Relaxed structures from a DFT study of Hf on C's site in SiC (P63mc)

They can include metastable forms and reference structures, such as a clean host or a free molecule. Learned potentials proposed many of the starting structures, and made any amorphous part.

A periodic cell (C47HfSi48), relaxed in r2SCAN:
96
Lattice="0 0 10.0772 9.2335 5.3309 0 0 10.6619 0" pbc="T T T"
Si 4.612 2.663 0.009
Si 3.07 5.32 0.014
Si 4.609 7.982 0.007
Si 6.142 10.661 0.014
Si 9.218 10.662 0.006
Hf 0.812 0.471 1.591
C 1.54 2.706 1.904
C 4.62 2.668 1.888
C 3.103 5.295 1.893
C 6.172 5.345 1.874
C 1.581 7.856 1.861
C 4.615 7.989 1.888
C 7.592 8.103 1.859
C 3.115 10.644 1.904
C 6.137 10.7 1.894
C 9.228 10.664 1.887
C 7.715 13.332 1.875
Si 7.846 15.19 2.449
Si 4.646 4.436 2.513
Si 1.541 4.455 2.53
Si 3.116 7.043 2.512
Si 6.146 7.106 2.509
Si 4.627 9.77 2.53
Si 7.658 9.838 2.512
Si 9.228 12.431 2.509
Si 6.164 12.466 2.514
Si 3.106 1.793 2.566
Si 9.093 7.553 2.763
Si 1.849 9.432 2.765
C 3.074 1.774 4.446
C 4.623 4.436 4.404
C 7.707 4.449 4.402
C 1.55 4.455 4.425
C 0.011 7.114 4.41
C 3.096 7.093 4.41
C 6.167 7.113 4.409
C 4.634 9.776 4.425
C 7.691 9.795 4.41
C 6.154 12.447 4.404
C 9.23 7.169 4.553
C 1.592 9.738 4.555
Si 4.628 2.671 5.044
Si 0.003 5.339 5.038
Si 3.095 5.324 5.042
Si 6.167 5.321 5.008
Si 4.627 7.994 5.038
Si 6.159 10.679 5.043
Si 7.693 13.341 5.008
Si 9.231 15.99 5.018
Si 1.554 2.697 5.092
Si 1.563 7.947 5.086
Si 7.664 8.04 5.085
Si 3.114 10.658 5.093
C 4.614 2.663 6.931
C 3.076 5.318 6.93
C 6.133 5.321 6.891
C 9.217 5.321 6.919
C 1.552 7.956 6.938
C 4.611 7.991 6.927
C 7.667 8.026 6.937
C 6.144 10.666 6.93
C 9.227 10.659 6.927
C 7.675 13.311 6.891
C 1.542 2.672 6.96
C 3.086 10.66 6.961
Si 1.533 0.884 7.547
Si 7.641 6.239 7.485
Si 6.155 14.215 7.546
Si 9.225 14.158 7.485
Si 3.085 3.55 7.573
Si 1.538 6.191 7.572
Si 4.609 6.212 7.554
Si 3.076 8.872 7.561
Si 6.132 8.897 7.571
Si 9.222 8.888 7.56
Si 7.685 11.546 7.554
Si 4.618 11.557 7.573
C 7.584 6.262 9.344
C 9.215 14.099 9.344
C 1.523 0.88 9.413
C 6.152 3.551 9.447
C 4.592 6.211 9.448
C 7.675 11.532 9.448
C 3.079 3.546 9.462
C 1.534 6.191 9.457
C 3.069 8.867 9.452
C 6.128 8.895 9.456
C 9.213 8.885 9.451
C 4.611 11.555 9.463
Si 9.058 5.23 9.674
Si 1.523 2.691 10.051
Si 6.126 5.331 10.076
Si 1.532 7.971 10.062
Si 7.668 8.004 10.061
Si 3.091 10.635 10.052
Si 7.681 13.301 10.076

A periodic cell (C47HfSi48, charge +2), relaxed in r2SCAN:
96
Lattice="0 0 10.0772 9.2335 5.3309 0 0 10.6619 0" pbc="T T T"
Si 1.533 2.704 0.001
Si 4.607 2.676 0.026
Si 3.075 5.336 0.023
Si 6.143 5.322 0.028
Si 1.559 7.994 0.001
Si 4.624 7.987 0.016
Si 7.688 8.028 0.025
Si 6.156 10.666 0.027
Si 9.221 10.67 0.026
Si 7.66 13.32 0.032
Hf 0.556 10.52 1.139
C 1.537 2.669 1.892
C 4.594 2.665 1.904
C 3.058 5.335 1.899
C 6.131 5.333 1.901
C 1.51 8.02 1.908
C 4.595 7.992 1.898
C 7.641 8.048 1.903
C 3.04 10.649 1.902
C 6.122 10.662 1.903
C 9.219 10.663 1.905
C 7.65 13.266 1.908
Si 3.063 1.787 2.545
Si 1.524 4.45 2.527
Si 4.601 4.442 2.531
Si 3.079 7.091 2.528
Si 6.138 7.105 2.527
Si 4.619 9.759 2.524
Si 7.663 9.801 2.534
Si 6.12 12.424 2.535
Si 9.196 12.43 2.543
Si 7.704 15.075 2.514
Si 9.162 7.18 2.583
Si 1.764 9.613 2.904
C 1.532 4.445 4.416
C 4.605 4.437 4.42
C -0.001 7.111 4.439
C 3.074 7.1 4.426
C 6.148 7.108 4.421
C 4.621 9.771 4.421
C 7.687 9.787 4.424
C 3.068 12.429 4.436
C 6.141 12.437 4.425
C 9.221 7.122 4.481
C 7.69 15.099 4.453
C 1.585 9.743 4.671
Si 1.538 2.686 5.038
Si 3.074 5.321 5.045
Si 6.137 5.327 5.023
Si 9.214 5.335 5.042
Si 4.616 7.993 5.047
Si 7.671 8.021 5.039
Si 6.156 10.669 5.05
Si 9.228 10.659 5.049
Si 7.677 13.319 5.035
Si 4.615 2.668 5.05
Si 1.549 7.931 5.116
Si 3.14 10.675 5.107
C 1.544 2.702 6.919
C 4.615 2.672 6.941
C 3.067 5.332 6.937
C 6.112 5.327 6.913
C 4.61 7.999 6.936
C 7.67 8.04 6.919
C 6.15 10.669 6.939
C 9.228 10.66 6.941
C 7.668 13.306 6.926
C 9.219 5.34 7.049
C 1.552 7.955 6.973
C 3.128 10.665 6.961
Si 1.667 0.97 7.489
Si 7.533 6.315 7.489
Si 9.222 14.074 7.511
Si 3.091 3.573 7.571
Si 6.145 3.556 7.573
Si 1.536 6.185 7.595
Si 4.587 6.225 7.573
Si 3.089 8.877 7.576
Si 6.131 8.911 7.576
Si 9.225 8.897 7.569
Si 7.686 11.531 7.576
Si 4.649 11.572 7.589
Si 9.171 5.376 8.96
C 1.575 0.917 9.369
C 7.648 6.26 9.42
C 9.221 14.214 9.427
C 3.076 3.563 9.462
C 6.151 3.56 9.466
C 1.531 6.22 9.483
C 4.613 6.219 9.464
C 3.088 8.88 9.46
C 6.148 8.895 9.466
C 9.227 8.893 9.461
C 4.628 11.566 9.477
C 7.691 11.552 9.465
Si 3.126 10.643 10.057

A periodic cell (C47HfSi48, charge +2, atomic moments summing to 1.2 μB), relaxed in r2SCAN:
96
Lattice="0 0 10.0772 9.2335 5.3309 0 0 10.6619 0" pbc="T T T"
Si 4.613 2.664 0.021
Si 3.085 5.327 0.024
Si 6.156 5.318 0.034
Si 1.564 7.982 0.031
Si 4.622 7.982 0.021
Si 7.694 8.027 0.032
Si 6.154 10.671 0.024
Si 9.223 10.674 0.021
Si 7.684 13.335 0.034
Hf 0.586 0.34 1.169
C 1.481 2.608 1.884
C 4.592 2.651 1.901
C 3.076 5.277 1.9
C 6.159 5.334 1.911
C 1.566 7.867 1.918
C 4.584 7.978 1.901
C 7.595 8.085 1.918
C 2.997 10.64 1.884
C 9.203 10.643 1.901
C 6.107 10.687 1.9
C 7.698 13.326 1.911
Si 3.052 1.762 2.548
Si 1.511 4.422 2.517
Si 4.619 4.418 2.532
Si 3.092 7.029 2.539
Si 6.117 7.112 2.538
Si 4.585 9.759 2.517
Si 7.633 9.824 2.539
Si 9.217 12.402 2.538
Si 6.135 12.451 2.531
Si 7.76 15.139 2.551
Si 9.05 7.293 2.734
Si 1.605 9.521 2.736
C 3.059 1.767 4.432
C 1.532 4.444 4.409
C 4.614 4.431 4.423
C 3.082 7.085 4.43
C 6.147 7.109 4.433
C 4.613 9.768 4.409
C 7.677 9.79 4.431
C 6.144 12.443 4.422
C 9.23 12.431 4.433
C 7.7 4.446 4.462
C 9.205 7.15 4.563
C 1.56 9.729 4.563
Si 4.614 2.664 5.049
Si 3.079 5.317 5.047
Si 6.141 5.329 5.034
Si 4.609 7.992 5.049
Si 6.144 10.671 5.047
Si 9.225 10.658 5.049
Si 7.685 13.315 5.035
Si 1.546 2.698 5.055
Si 9.228 5.328 5.053
Si 1.55 7.934 5.086
Si 7.646 8.038 5.085
Si 3.109 10.652 5.055
C 1.55 2.709 6.921
C 4.619 2.667 6.939
C 3.077 5.325 6.938
C 6.126 5.326 6.925
C 1.561 7.948 6.95
C 4.613 7.996 6.939
C 7.664 8.04 6.949
C 3.121 10.651 6.921
C 6.15 10.665 6.938
C 9.231 10.659 6.939
C 7.675 13.304 6.925
C 9.229 5.329 7.051
Si 1.676 0.968 7.465
Si 7.557 6.306 7.511
Si 0.006 8.722 7.512
Si 3.099 3.569 7.572
Si 6.151 3.551 7.576
Si 1.545 6.181 7.591
Si 4.596 6.222 7.576
Si 3.087 8.871 7.569
Si 6.126 8.909 7.591
Si 9.226 8.9 7.569
Si 7.686 11.531 7.576
Si 4.64 11.561 7.572
Si 9.208 5.317 8.971
C 1.61 0.931 9.312
C 7.686 6.247 9.443
C 0.019 8.864 9.442
C 3.087 3.559 9.463
C 6.16 3.556 9.469
C 1.542 6.211 9.479
C 4.626 6.214 9.469
C 3.085 8.867 9.457
C 6.149 8.893 9.479
C 9.222 8.901 9.457
C 4.625 11.556 9.463
C 7.694 11.562 9.469
Si 1.529 2.718 10.042
Si 3.117 10.628 10.041

A periodic cell (C47HfSi48, charge +4), relaxed in r2SCAN:
96
Lattice="0 0 10.0772 9.2335 5.3309 0 0 10.6619 0" pbc="T T T"
Si 1.538 2.69 0.02
Si 4.6 2.656 0.011
Si 0.008 5.337 0.023
Si 3.066 5.34 0.019
Si 4.626 8.001 0.022
Si 3.098 10.649 0.019
Si 6.157 10.647 0.018
Hf 8.691 15.677 1.062
C 1.586 2.692 1.907
C 4.635 2.676 1.892
C 0.02 5.346 1.905
C 6.196 5.326 1.892
C 3.078 5.367 1.897
C 7.74 7.922 1.892
C 4.639 8.007 1.904
C 1.496 8.077 1.893
C 6.184 10.642 1.896
C 3.122 10.691 1.908
C 7.709 13.363 1.891
Si 3.117 1.801 2.545
Si 4.599 4.443 2.528
Si 1.558 4.475 2.546
Si 3.1 7.141 2.544
Si 4.654 9.773 2.546
Si 7.735 9.774 2.544
Si 6.146 12.422 2.528
Si 0.107 1.846 2.633
Si 0.003 7.116 2.555
Si 6.165 7.107 2.554
Si 1.655 9.83 2.639
Si 7.448 14.96 2.879
C 3.091 1.785 4.43
C 4.614 4.45 4.419
C 1.544 4.453 4.427
C 3.08 7.12 4.422
C 6.161 7.101 4.439
C 4.628 9.772 4.427
C 7.706 9.769 4.422
C 6.161 12.433 4.419
C 9.23 12.447 4.44
C 0.018 1.778 4.486
C 1.55 9.788 4.489
C 7.656 4.42 4.645
Si 4.625 2.67 5.049
Si 3.075 5.341 5.049
Si 7.688 8.012 5.049
Si 6.164 10.654 5.048
Si 0.011 0.006 5.077
Si 1.575 2.693 5.052
Si 0.007 5.326 5.057
Si 6.095 5.349 5.108
Si 1.549 7.982 5.05
Si 4.617 8.005 5.057
Si 3.12 10.679 5.053
Si 7.68 13.265 5.108
C 1.562 2.712 6.928
C 4.623 2.669 6.935
C 0.003 5.328 6.944
C 3.079 5.339 6.938
C 1.562 7.977 6.93
C 4.616 8 6.944
C 7.69 8.026 6.929
C 3.13 10.659 6.928
C 6.164 10.659 6.938
C 0.013 0.007 7.034
C 6.104 5.333 6.963
C 7.671 13.281 6.964
Si 1.718 0.992 7.488
Si 7.557 6.297 7.494
Si -0.001 8.726 7.494
Si 6.141 3.545 7.567
Si 0.009 3.565 7.572
Si 3.106 3.581 7.577
Si 1.545 6.199 7.574
Si 4.581 6.239 7.586
Si 3.092 8.887 7.572
Si 6.141 8.899 7.573
Si 7.694 11.509 7.587
Si 4.655 11.561 7.577
Si 0.063 0.037 8.899
C 1.565 0.903 9.445
C 7.681 6.219 9.405
C 9.226 14.203 9.404
C 6.139 3.544 9.451
C 0.008 3.558 9.466
C 3.077 3.561 9.47
C 1.535 6.232 9.469
C 4.602 6.231 9.476
C 3.086 8.89 9.465
C 6.165 8.875 9.468
C 4.623 11.546 9.47
C 7.697 11.53 9.476
Si 6.092 5.304 10.048
Si 7.639 13.285 10.048
Si 1.566 8.001 10.074
Si 7.712 8.017 10.074

A periodic cell (C47HfSi48, charge +4, atomic moments summing to 1.3 μB), relaxed in r2SCAN:
96
Lattice="0 0 10.0772 9.2335 5.3309 0 0 10.6619 0" pbc="T T T"
Si 1.544 2.693 0.018
Si 4.602 2.656 0.011
Si 0.017 5.335 0.024
Si 3.071 5.338 0.017
Si 1.579 7.994 0.017
Si 4.628 8.009 0.024
Si 7.713 8.033 0.015
Si 3.104 10.653 0.018
Si 6.158 10.652 0.016
Hf 8.641 4.996 1.165
C 1.573 2.688 1.9
C 4.629 2.672 1.896
C 0.012 5.345 1.904
C 6.21 5.336 1.888
C 3.084 5.353 1.895
C 1.543 8.004 1.903
C 4.635 8 1.903
C 7.705 7.994 1.902
C 3.113 10.68 1.9
C 6.176 10.655 1.895
C 7.726 13.371 1.889
Si 3.094 1.786 2.538
Si 4.572 4.435 2.531
Si 1.55 4.464 2.539
Si 3.102 7.119 2.542
Si 4.64 9.772 2.539
Si 7.718 9.787 2.542
Si 6.127 12.403 2.531
Si 0.052 1.842 2.588
Si 0.03 7.103 2.558
Si 6.167 7.136 2.558
Si 1.619 9.784 2.586
Si 7.243 4.181 2.921
C 3.09 1.784 4.425
C 4.625 4.447 4.423
C 1.548 4.455 4.422
C 0.003 7.115 4.442
C 3.088 7.115 4.425
C 6.163 7.107 4.441
C 4.632 9.775 4.421
C 7.706 9.779 4.425
C 6.164 12.443 4.422
C 0.012 1.785 4.472
C 1.551 9.78 4.471
C 7.664 4.425 4.626
Si 1.568 2.693 5.038
Si 3.076 5.344 5.05
Si 1.558 7.987 5.046
Si 7.696 8.017 5.046
Si 3.116 10.673 5.038
Si 6.166 10.653 5.05
Si 0.026 0.015 5.05
Si 4.62 2.667 5.055
Si 0.011 5.326 5.055
Si 6.099 5.367 5.119
Si 4.618 8.008 5.055
Si 7.697 13.26 5.119
C 1.565 2.713 6.917
C 4.626 2.671 6.939
C 0.01 5.33 6.942
C 3.086 5.342 6.937
C 1.566 7.982 6.931
C 4.622 8.005 6.942
C 7.696 8.027 6.931
C 3.132 10.66 6.917
C 6.17 10.664 6.937
C 0.016 0.009 7.041
C 6.116 5.337 6.971
C 7.68 13.29 6.972
Si 1.72 0.993 7.481
Si 7.578 6.299 7.501
Si 0.011 8.743 7.502
Si 6.145 3.547 7.569
Si 0.015 3.567 7.57
Si 3.105 3.584 7.573
Si 1.55 6.204 7.573
Si 4.586 6.246 7.583
Si 3.097 8.891 7.571
Si 6.148 8.902 7.572
Si 7.703 11.51 7.583
Si 4.656 11.558 7.572
Si 0.088 0.05 8.932
C 1.592 0.92 9.426
C 7.702 6.218 9.434
C 0.003 8.893 9.437
C 6.146 3.548 9.456
C 0.013 3.558 9.463
C 3.085 3.565 9.466
C 1.542 6.231 9.465
C 4.606 6.238 9.473
C 3.087 8.894 9.463
C 6.168 8.881 9.465
C 7.705 11.532 9.474
C 4.63 11.55 9.466
Si 6.094 5.312 10.034
Si 7.648 13.285 10.036

A periodic cell (C47HfSi48, charge -2), relaxed in r2SCAN:
96
Lattice="0 0 10.0772 9.2335 5.3309 0 0 10.6619 0" pbc="T T T"
Si 4.61 2.667 0.01
Si 3.072 5.342 0.009
Si 6.148 5.353 0.004
Si 6.143 10.689 0.006
Si 9.223 10.68 0.007
Si 7.696 13.377 0.023
C 4.692 7.969 1.835
Hf 0.413 9.768 1.819
C 3.07 10.702 1.823
C 1.54 2.69 1.87
C 3.055 5.303 1.886
C 6.014 5.349 1.886
C 1.588 7.824 1.858
C 7.71 7.967 1.872
C 9.211 10.647 1.889
C 6.166 10.661 1.887
C 4.619 13.309 1.896
C 7.703 13.34 1.91
Si 0.02 1.627 2.453
Si 3.046 1.769 2.489
Si 1.515 4.437 2.499
Si 4.553 4.42 2.515
Si 3.161 7.072 2.533
Si 6.173 7.098 2.493
Si 4.625 9.732 2.518
Si 7.69 9.739 2.501
Si 6.168 12.439 2.524
Si 9.232 12.411 2.549
Si 7.453 4.482 2.641
Si 2.432 9.265 2.906
C 3.052 1.775 4.398
C 4.573 4.431 4.413
C 1.511 4.454 4.396
C 3.075 7.077 4.443
C 6.146 7.101 4.402
C 9.213 7.124 4.406
C 1.508 9.743 4.447
C 4.641 9.789 4.433
C 7.682 9.774 4.399
C 6.134 12.432 4.422
C 9.2 12.434 4.441
C 7.577 4.423 4.518
Si 1.504 2.677 5.002
Si 4.595 2.66 5.033
Si 3.05 5.311 5.05
Si 9.174 5.334 4.974
Si 4.617 7.998 5.035
Si 7.692 8 5.012
Si 9.211 10.656 5.038
Si 6.085 5.332 5.072
Si 1.512 7.961 5.088
Si 3.086 10.678 5.057
Si 6.164 10.67 5.051
Si 7.653 13.326 5.076
C 1.531 2.705 6.877
C 4.607 2.675 6.924
C 3.061 5.333 6.932
C 6.106 5.348 6.936
C 9.214 5.35 6.888
C 4.615 8.009 6.92
C 7.68 8.029 6.893
C 3.08 10.671 6.914
C 6.16 10.685 6.936
C 9.219 10.673 6.928
C 1.53 7.996 6.953
C 7.691 13.34 6.959
Si 1.537 0.933 7.477
Si 7.654 6.256 7.498
Si 9.225 8.897 7.545
Si 3.068 3.563 7.558
Si 6.145 3.571 7.569
Si 1.528 6.215 7.571
Si 4.59 6.237 7.571
Si 0 8.918 7.581
Si 3.078 8.894 7.551
Si 6.153 8.907 7.552
Si 4.615 11.564 7.566
Si 7.693 11.568 7.586
C 1.575 0.989 9.305
C 3.087 3.577 9.447
C 1.535 6.216 9.446
C 4.598 6.236 9.449
C 7.612 6.301 9.351
C 3.093 8.896 9.428
C 6.156 8.925 9.437
C 9.228 8.907 9.441
C 4.604 11.562 9.445
C 6.149 3.578 9.463
C 0.008 8.919 9.464
C 7.695 11.583 9.472
Si 9.212 5.53 9.886
Si 1.547 2.693 10.065
Si 1.567 8.004 10.061
Si 4.635 8.011 10.061
Si 7.679 8.024 10.069
Si 3.007 10.678 10.058

A periodic cell (C47HfSi48, charge -1, atomic moments summing to 0.6 μB), relaxed in r2SCAN:
96
Lattice="0 0 10.0772 9.2335 5.3309 0 0 10.6619 0" pbc="T T T"
Si 4.607 2.671 0.009
Si 3.069 5.337 0.008
Si 6.144 10.685 0.007
Si 9.22 10.673 0.005
Si 7.692 13.365 0.016
C 4.69 7.971 1.839
Hf 0.391 9.785 1.802
C 3.061 10.693 1.829
C 1.542 2.688 1.873
C 3.049 5.303 1.886
C 6.007 5.353 1.877
C 1.588 7.84 1.863
C 7.711 7.965 1.873
C 9.212 10.646 1.887
C 6.169 10.665 1.886
C 4.619 13.308 1.894
C 7.714 13.35 1.912
Si 0.024 1.64 2.461
Si 3.048 1.769 2.495
Si 1.516 4.433 2.505
Si 4.546 4.42 2.514
Si 0.004 7.066 2.546
Si 3.163 7.069 2.536
Si 6.172 7.103 2.496
Si 4.634 9.736 2.52
Si 7.69 9.739 2.503
Si 6.165 12.44 2.528
Si 7.419 4.48 2.645
Si 2.435 9.26 2.906
C 3.058 1.776 4.4
C 4.579 4.433 4.41
C 1.517 4.451 4.4
C 3.08 7.077 4.445
C 6.149 7.103 4.402
C 9.217 7.126 4.407
C 1.516 9.748 4.44
C 4.642 9.791 4.432
C 7.686 9.777 4.399
C 6.144 12.438 4.424
C 9.211 12.439 4.437
C 7.595 4.427 4.512
Si 1.51 2.675 5.006
Si 4.6 2.663 5.032
Si 9.184 5.345 4.982
Si 4.62 8 5.038
Si 7.694 8.003 5.011
Si 9.217 10.656 5.038
Si 3.054 5.311 5.051
Si 6.09 5.336 5.068
Si 1.522 7.96 5.09
Si 3.092 10.681 5.059
Si 6.169 10.671 5.05
Si 7.663 13.327 5.076
C 1.532 2.7 6.885
C 4.609 2.675 6.924
C 3.059 5.332 6.933
C 6.107 5.344 6.931
C 9.216 5.349 6.893
C 4.614 8.009 6.925
C 7.678 8.028 6.891
C 3.082 10.672 6.919
C 6.159 10.685 6.935
C 9.218 10.671 6.926
C 1.529 7.998 6.957
C 7.693 13.34 6.962
Si 1.541 0.929 7.482
Si 7.648 6.257 7.488
Si 9.223 8.893 7.544
Si 3.069 3.562 7.558
Si 6.143 3.57 7.568
Si 1.525 6.212 7.566
Si 4.587 6.235 7.566
Si -0.001 8.917 7.578
Si 3.078 8.895 7.553
Si 6.152 8.908 7.552
Si 4.618 11.566 7.564
Si 7.692 11.566 7.582
C 1.571 0.971 9.326
C 7.591 6.305 9.343
C 3.084 3.573 9.448
C 1.529 6.211 9.445
C 4.589 6.236 9.445
C 3.085 8.895 9.439
C 6.151 8.925 9.437
C 9.226 8.901 9.441
C 4.606 11.564 9.449
C 6.15 3.575 9.463
C 0.012 8.926 9.479
C 7.693 11.58 9.47
Si 9.178 5.544 9.85
Si 3.035 10.681 10.049
Si 1.544 2.693 10.07
Si 6.13 5.354 10.073
Si 1.568 7.979 10.056
Si 4.634 8.008 10.065
Si 7.674 8.029 10.07

A periodic cell (C47HfSi48, charge +1, atomic moments summing to 0.6 μB), relaxed in r2SCAN:
96
Lattice="0 0 10.0772 9.2335 5.3309 0 0 10.6619 0" pbc="T T T"
Si 4.614 2.664 0.024
Si 3.081 5.327 0.028
Si 6.153 5.32 0.037
Si 1.56 7.99 0.038
Si 4.619 7.983 0.024
Si 7.699 8.018 0.038
Si 6.153 10.667 0.028
Si 9.223 10.671 0.024
Si 7.683 13.331 0.037
Hf 0.524 10.961 1.174
C 1.496 2.626 1.887
C 4.593 2.653 1.901
C 3.067 5.282 1.903
C 6.125 5.333 1.908
C 1.563 7.883 1.923
C 4.586 7.98 1.903
C 7.608 8.075 1.922
C 3.023 10.646 1.887
C 9.204 10.644 1.903
C 6.107 10.678 1.903
C 7.68 13.299 1.908
Si 3.052 1.763 2.542
Si 1.51 4.42 2.515
Si 4.608 4.423 2.528
Si 7.769 4.485 2.481
Si 3.086 7.038 2.537
Si 6.121 7.106 2.533
Si 4.583 9.761 2.516
Si 7.638 9.816 2.537
Si 6.133 12.442 2.528
Si 9.213 12.41 2.533
Si 9.089 7.277 2.738
Si 1.613 9.564 2.74
C 3.06 1.767 4.433
C 1.534 4.447 4.411
C 4.612 4.431 4.422
C 7.703 4.448 4.439
C 3.084 7.088 4.431
C 6.151 7.109 4.432
C 4.618 9.768 4.411
C 7.679 9.79 4.431
C 6.143 12.441 4.422
C 9.232 12.434 4.432
C 9.212 7.158 4.575
C 1.571 9.73 4.576
Si 4.614 2.664 5.046
Si 3.081 5.319 5.046
Si 6.149 5.324 5.022
Si 9.229 5.329 5.036
Si 4.613 7.992 5.048
Si 6.146 10.671 5.046
Si 9.227 10.661 5.048
Si 7.686 13.326 5.022
Si 1.546 2.701 5.059
Si 1.553 7.941 5.085
Si 7.653 8.037 5.084
Si 3.112 10.651 5.06
C 1.553 2.709 6.925
C 4.618 2.667 6.938
C 3.076 5.325 6.939
C 6.124 5.325 6.919
C 4.612 7.997 6.94
C 3.122 10.653 6.926
C 6.149 10.663 6.939
C 9.231 10.658 6.94
C 7.673 13.303 6.919
C 1.559 7.949 6.951
C 7.663 8.038 6.95
C 9.226 5.327 7.052
Si 1.671 0.965 7.472
Si 7.558 6.3 7.512
Si 0.001 8.726 7.512
Si 3.099 3.568 7.578
Si 6.152 3.552 7.574
Si 1.544 6.184 7.594
Si 4.596 6.221 7.575
Si 3.085 8.873 7.574
Si 6.127 8.907 7.594
Si 9.226 8.896 7.573
Si 7.686 11.531 7.575
Si 4.64 11.562 7.578
Si 9.22 5.323 8.984
C 1.614 0.932 9.314
C 7.677 6.245 9.434
C 0.013 8.856 9.434
C 3.087 3.559 9.466
C 6.16 3.556 9.467
C 1.54 6.212 9.481
C 4.62 6.215 9.466
C 3.084 8.872 9.461
C 6.15 8.89 9.481
C 9.226 8.897 9.46
C 4.626 11.556 9.465
C 7.692 11.555 9.466
Si 1.533 2.704 10.055
Si 3.108 10.638 10.055

A periodic cell (C47HfSi48, charge +3, atomic moments summing to 0.6 μB), relaxed in r2SCAN:
96
Lattice="0 0 10.0772 9.2335 5.3309 0 0 10.6619 0" pbc="T T T"
Si 1.526 2.697 0.008
Si 4.606 2.673 0.024
Si 3.075 5.327 0.022
Si 6.133 5.319 0.021
Si 4.628 7.989 0.015
Si 7.693 8.021 0.02
Si 6.16 10.666 0.022
Si 9.221 10.668 0.024
Si 7.66 13.322 0.01
Hf 0.519 10.373 1.092
C 1.526 2.657 1.899
C 4.597 2.671 1.904
C 3.05 5.336 1.898
C 6.112 5.348 1.903
C 1.514 8.037 1.897
C 4.598 8.005 1.897
C 7.656 8.024 1.903
C 3.036 10.66 1.898
C 6.141 10.677 1.9
C 9.218 10.674 1.905
C 7.69 13.336 1.898
Si 3.065 1.791 2.55
Si 4.584 4.445 2.537
Si 1.517 4.456 2.534
Si 3.082 7.097 2.527
Si 6.129 7.119 2.534
Si 4.629 9.77 2.527
Si 7.675 9.798 2.537
Si 6.131 12.449 2.535
Si 9.21 12.441 2.548
Si 7.619 4.463 2.582
Si 9.172 7.168 2.59
Si 1.794 9.628 2.903
C 1.53 4.445 4.42
C 4.604 4.44 4.423
C 0.001 7.115 4.438
C 3.074 7.102 4.422
C 6.145 7.112 4.423
C 4.62 9.777 4.421
C 7.69 9.784 4.423
C 3.072 12.433 4.438
C 6.147 12.444 4.421
C 7.684 4.448 4.47
C 9.222 7.112 4.473
C 1.583 9.748 4.664
Si 1.542 2.684 5.042
Si 3.071 5.323 5.048
Si 6.123 5.339 5.038
Si 4.613 7.998 5.048
Si 7.669 8.02 5.039
Si 6.159 10.671 5.048
Si 7.68 13.315 5.041
Si 4.617 2.672 5.052
Si 9.22 5.337 5.057
Si 1.553 7.931 5.111
Si 3.142 10.682 5.111
Si 9.228 10.659 5.052
C 1.543 2.699 6.924
C 4.615 2.671 6.942
C 3.068 5.33 6.938
C 6.107 5.328 6.92
C 4.61 8 6.936
C 7.672 8.039 6.92
C 6.152 10.67 6.938
C 9.228 10.66 6.941
C 7.668 13.307 6.925
C 9.219 5.338 7.04
C 1.558 7.952 6.967
C 3.127 10.667 6.966
Si 1.67 0.971 7.497
Si 7.526 6.316 7.487
Si 9.227 14.063 7.498
Si 3.091 3.571 7.574
Si 6.142 3.556 7.571
Si 1.538 6.18 7.588
Si 4.582 6.227 7.574
Si 3.092 8.877 7.573
Si 6.132 8.911 7.575
Si 9.225 8.896 7.57
Si 7.687 11.53 7.574
Si 4.651 11.572 7.588
Si 9.167 5.369 8.929
C 1.557 0.902 9.398
C 7.655 6.244 9.429
C 9.23 14.199 9.403
C 3.073 3.554 9.466
C 6.149 3.56 9.464
C 1.534 6.207 9.477
C 4.61 6.218 9.467
C 3.09 8.879 9.458
C 6.154 8.892 9.467
C 9.226 8.889 9.463
C 4.629 11.563 9.477
C 7.693 11.555 9.466
Si 1.577 7.966 10.057
Si 3.128 10.644 10.056

A periodic cell (C47HfSi48, charge +6), relaxed in r2SCAN:
96
Lattice="0 0 10.0772 9.2335 5.3309 0 0 10.6619 0" pbc="T T T"
Si 1.551 2.696 0.006
Si 0.019 5.334 0.016
Si 1.573 8.01 0.008
Si 4.628 8.012 0.016
Si 7.724 8.02 0.006
Si 3.11 10.658 0.005
Hf 8.449 4.895 1.21
C 1.585 2.686 1.895
C 6.216 5.307 1.889
C 0.01 5.352 1.9
C 3.057 5.381 1.88
C 7.738 7.912 1.895
C 4.64 7.995 1.899
C 1.491 8.074 1.897
C 6.187 10.615 1.879
C 3.116 10.692 1.895
C 4.627 13.332 1.881
C 7.705 13.391 1.888
Si 3.101 1.791 2.548
Si 4.519 4.442 2.508
Si 1.543 4.474 2.54
Si 3.096 7.15 2.549
Si 4.646 9.761 2.54
Si 7.742 9.766 2.549
Si 6.106 12.353 2.507
Si 0.105 1.859 2.626
Si 0.01 7.113 2.569
Si 6.164 7.114 2.569
Si 1.663 9.82 2.625
Si 6.906 14.646 3.03
C 3.102 1.791 4.426
C 4.668 4.445 4.401
C 1.568 4.458 4.416
C 0.016 7.115 4.444
C 3.094 7.132 4.423
C 6.17 7.118 4.443
C 4.645 9.79 4.415
C 7.724 9.774 4.423
C 6.183 12.481 4.401
C 0.031 1.788 4.48
C 1.563 9.795 4.479
C 7.687 4.438 4.567
Si 3.085 5.362 5.044
Si 6.186 10.652 5.044
Si 0.034 0.019 5.053
Si 1.587 2.702 5.052
Si 4.623 2.668 5.061
Si 0.029 5.326 5.059
Si 6.127 5.394 5.127
Si 1.561 7.994 5.058
Si 4.627 8.024 5.059
Si 7.703 8.016 5.058
Si 3.134 10.685 5.051
Si 7.736 13.27 5.128
C 1.573 2.719 6.919
C 4.632 2.674 6.935
C 0.02 5.331 6.94
C 3.098 5.347 6.927
C 1.565 7.992 6.942
C 4.627 8.014 6.94
C 7.705 8.021 6.942
C 3.14 10.665 6.918
C 6.18 10.67 6.927
C 6.127 5.338 6.973
C 7.687 13.298 6.973
C 0.022 0.012 7.054
Si 1.727 0.997 7.48
Si 7.595 6.288 7.505
Si 0.01 8.762 7.506
Si 6.147 3.548 7.556
Si 0.023 3.568 7.571
Si 3.11 3.588 7.566
Si 1.554 6.21 7.568
Si 4.591 6.256 7.57
Si 3.102 8.898 7.571
Si 6.156 8.902 7.567
Si 7.714 11.509 7.572
Si 4.663 11.56 7.566
Si 0.11 10.722 8.971
C 1.612 0.931 9.414
C 6.14 3.544 9.446
C 0.017 3.555 9.465
C 3.086 3.574 9.462
C 1.535 6.244 9.464
C 4.599 6.246 9.463
C 7.713 6.187 9.478
C 3.086 8.899 9.464
C 6.176 8.868 9.463
C 4.638 11.547 9.461
C 7.708 11.523 9.464
C 9.215 14.248 9.48
Si 6.061 5.301 10.008
Si 7.624 13.263 10.012
Si 4.596 2.653 10.067
Si 3.061 5.348 10.074
Si 6.163 10.638 10.073
